Relaxed structures: Ta(110) on K-ended KMgF3(001) (cubic perovskite structure)

The metal film is strained to fit the substrate, and the learned potential PET-MAD placed it. DFT then relaxed the substrate's upper half and the film's two nearest planes, with the rest of the film rigid.

The substrate's slab alone (45 F, 15 K and 15 Mg atoms), relaxed in r2SCAN+rVV10:
75
Lattice="3.9621 3.9621 0 -11.8864 7.9243 0 0 0 31.4136" pbc="T T F"
F 0 1.981 5.5
F -5.943 3.962 5.5
F -1.981 3.962 5.5
F 1.981 3.962 5.5
F -7.924 5.943 5.5
F -3.962 5.943 5.5
F 0 5.943 5.5
F -9.905 7.924 5.5
F -5.943 7.924 5.5
F -7.924 9.905 5.5
Mg -1.981 1.981 5.614
Mg 1.981 1.981 5.614
Mg -5.943 5.943 5.614
Mg -1.981 5.943 5.614
Mg -5.943 9.905 5.614
K 0 0 7.501
F -1.981 1.981 7.549
F 1.981 1.981 7.549
K -3.962 3.962 7.501
K 0 3.962 7.501
F -5.943 5.943 7.549
F -1.981 5.943 7.549
K -7.924 7.924 7.501
K -3.962 7.924 7.501
F -5.943 9.905 7.549
Mg -1.981 1.981 9.528
F 0 1.981 9.528
Mg 1.981 1.981 9.528
F -5.943 3.962 9.528
F -1.981 3.962 9.528
F 1.981 3.962 9.528
F -7.924 5.943 9.528
Mg -5.943 5.943 9.528
F -3.962 5.943 9.528
Mg -1.981 5.943 9.528
F 0 5.943 9.528
F -9.905 7.924 9.528
F -5.943 7.924 9.528
F -7.924 9.905 9.528
Mg -5.943 9.905 9.528
K 0 0 11.509
F -1.981 1.981 11.509
F 1.981 1.981 11.509
K -3.962 3.962 11.509
K 0 3.962 11.509
F -5.943 5.943 11.509
F -1.981 5.943 11.509
K -7.924 7.924 11.509
K -3.962 7.924 11.509
F -5.943 9.905 11.509
Mg -1.981 1.981 13.509
F 0 1.981 13.48
Mg 1.981 1.981 13.509
F -5.943 3.962 13.48
F -1.981 3.962 13.48
F 1.981 3.962 13.48
F -7.924 5.943 13.48
Mg -5.943 5.943 13.509
F -3.962 5.943 13.48
Mg -1.981 5.943 13.509
F 0 5.943 13.48
F -9.905 7.924 13.48
F -5.943 7.924 13.48
F -7.924 9.905 13.48
Mg -5.943 9.905 13.509
K 0 0 15.407
K -3.962 3.962 15.407
K 0.001 3.962 15.407
K -7.924 7.924 15.407
K -3.962 7.924 15.407
F -1.981 1.981 15.475
F 1.981 1.981 15.475
F -5.943 5.943 15.475
F -1.981 5.943 15.475
F -5.943 9.905 15.475

The strained film alone (40 Ta atoms), relaxed in r2SCAN+rVV10:
40
Lattice="3.9621 3.9621 0 -11.8864 7.9243 0 0 0 31.4136" pbc="T T F"
Ta -0.495 0.753 17.867
Ta -2.872 2.338 17.867
Ta 0.297 3.526 17.867
Ta -5.25 3.922 17.867
Ta -2.08 5.111 17.867
Ta -7.627 5.507 17.867
Ta -4.457 6.696 17.867
Ta -10.004 7.092 17.867
Ta -6.835 8.281 17.867
Ta -9.212 9.866 17.867
Ta 1.089 1.345 20.056
Ta -1.289 2.93 20.056
Ta 1.881 4.118 20.056
Ta -3.666 4.515 20.056
Ta -0.496 5.703 20.056
Ta -6.043 6.099 20.056
Ta -2.873 7.288 20.056
Ta -8.42 7.684 20.056
Ta -5.251 8.873 20.056
Ta -7.628 10.458 20.056
Ta -0.495 0.748 22.327
Ta -2.873 2.333 22.327
Ta 0.297 3.522 22.327
Ta -5.25 3.918 22.327
Ta -2.08 5.106 22.327
Ta -7.627 5.503 22.327
Ta -4.457 6.691 22.327
Ta -10.004 7.087 22.327
Ta -6.835 8.276 22.327
Ta -9.212 9.861 22.327
Ta 1.09 1.342 24.658
Ta -1.288 2.927 24.658
Ta 1.882 4.116 24.658
Ta -3.665 4.512 24.658
Ta -0.495 5.701 24.658
Ta -6.042 6.097 24.658
Ta -2.873 7.286 24.658
Ta -8.42 7.682 24.658
Ta -5.25 8.87 24.658
Ta -7.627 10.455 24.658
